Relaxed structures: P-6m2 TaN(10-10) on Pnnm NiSb2(101)

5 cells of TaN(10-10) on 1 of NiSb2(101), with [1-21-6] along [010]; the film is strained by −1.0% and −2.9% in the plane and +0.9% along its normal. The learned potential PET-MAD placed the film on the substrate, for up to three pairs of terminations. DFT then relaxed up to 6 Å on each side of the interface, with the rest of the substrate held and the rest of the film rigid, and the same atoms of each slab alone.

The interface (25 N, 8 Ni, 16 Sb and 25 Ta atoms), relaxed in r2SCAN+rVV10:
74
Lattice="6.2945 0 0 0 6.4464 0 0 0 38.4" pbc="T T F"
Sb 0.939 2.286 7.541
Sb 2.21 5.511 7.549
Ni 0.052 0.081 8.334
Ni 3.094 3.307 8.338
Sb 4.01 0.977 8.719
Sb 5.434 4.197 8.72
Sb 0.903 0.366 10.613
Sb 2.241 3.59 10.615
Ni 3.165 1.292 11.203
Ni 6.274 4.512 11.203
Sb 5.406 2.211 11.895
Sb 4.033 5.435 11.894
Sb 2.245 1.368 13.582
Sb 0.845 4.586 13.658
Ni 6.29 2.269 14.306
Ni 3.107 5.539 14.316
Sb 4.013 3.216 14.805
Sb 5.378 0.002 14.983
Sb 0.886 2.223 16.749
Sb 2.165 5.464 16.78
Ni 3.127 3.2 17.144
Sb 4.007 1.013 17.763
Sb 5.282 4.138 17.762
Ni 6.282 6.417 17.755
N 4.048 1.232 19.937
N 5.334 3.812 19.91
N 0.282 6.409 19.879
N 1.536 2.539 19.986
N 2.809 5.121 19.994
Ta 2.155 0.595 20.643
Ta 5.972 1.882 20.635
Ta 3.4 3.191 20.62
Ta 0.942 4.471 20.637
Ta 4.686 5.754 20.649
N 0.911 1.24 22.35
N 4.689 2.534 22.332
N 5.949 5.111 22.338
N 2.172 3.824 22.357
N 3.433 6.403 22.356
Ta 5.319 0.6 23.207
Ta 2.802 1.891 23.209
Ta 0.281 3.176 23.208
Ta 4.061 4.466 23.209
Ta 1.543 5.756 23.213
N 4.06 1.245 24.915
N 1.543 2.534 24.915
N 5.319 3.823 24.915
N 2.801 5.112 24.915
N 0.284 6.402 24.915
Ta 2.171 0.599 25.776
Ta 5.948 1.888 25.776
Ta 3.43 3.177 25.776
Ta 0.912 4.466 25.776
Ta 4.689 5.756 25.776
N 0.911 1.242 27.468
N 4.688 2.531 27.468
N 2.17 3.82 27.468
N 5.947 5.11 27.468
N 3.429 6.399 27.468
Ta 5.32 0.597 28.329
Ta 2.802 1.886 28.329
Ta 0.284 3.176 28.329
Ta 4.061 4.465 28.329
Ta 1.543 5.754 28.329
N 4.062 1.245 30.017
N 1.544 2.534 30.017
N 5.321 3.824 30.017
N 2.803 5.113 30.017
N 0.285 6.402 30.017
Ta 2.174 0.601 30.893
Ta 5.95 1.89 30.893
Ta 3.432 3.179 30.893
Ta 0.915 4.469 30.893
Ta 4.691 5.758 30.893

The strained slab of P-6m2 TaN(10-10) alone (25 N and 25 Ta atoms), relaxed in r2SCAN+rVV10:
50
Lattice="6.2945 0 0 0 6.4464 0 0 0 24" pbc="T T F"
N 4.037 1.256 6.533
N 1.519 2.545 6.533
N 5.296 3.834 6.533
N 2.778 5.123 6.533
N 0.26 6.413 6.533
Ta 2.149 0.611 7.156
Ta 5.925 1.9 7.156
Ta 3.407 3.19 7.157
Ta 0.89 4.479 7.156
Ta 4.666 5.768 7.156
N 0.889 1.256 8.918
N 4.666 2.545 8.918
N 2.148 3.834 8.918
N 5.925 5.124 8.918
N 3.407 6.413 8.918
Ta 5.295 0.611 9.773
Ta 2.778 1.901 9.773
Ta 0.26 3.19 9.773
Ta 4.037 4.479 9.773
Ta 1.519 5.769 9.773
N 4.037 1.257 11.486
N 1.519 2.546 11.486
N 5.296 3.835 11.486
N 2.778 5.125 11.486
N 0.26 6.414 11.486
Ta 2.148 0.611 12.346
Ta 5.925 1.9 12.346
Ta 3.407 3.189 12.346
Ta 0.889 4.479 12.346
Ta 4.666 5.768 12.346
N 0.888 1.254 14.038
N 4.665 2.543 14.038
N 2.147 3.832 14.038
N 5.924 5.122 14.038
N 3.406 6.411 14.038
Ta 5.297 0.609 14.899
Ta 2.779 1.898 14.899
Ta 0.261 3.188 14.899
Ta 4.038 4.477 14.899
Ta 1.52 5.766 14.899
N 4.038 1.257 16.588
N 1.521 2.547 16.588
N 5.297 3.836 16.588
N 2.78 5.125 16.588
N 0.262 6.414 16.588
Ta 2.15 0.613 17.463
Ta 5.927 1.902 17.463
Ta 3.409 3.192 17.463
Ta 0.891 4.481 17.463
Ta 4.668 5.77 17.463
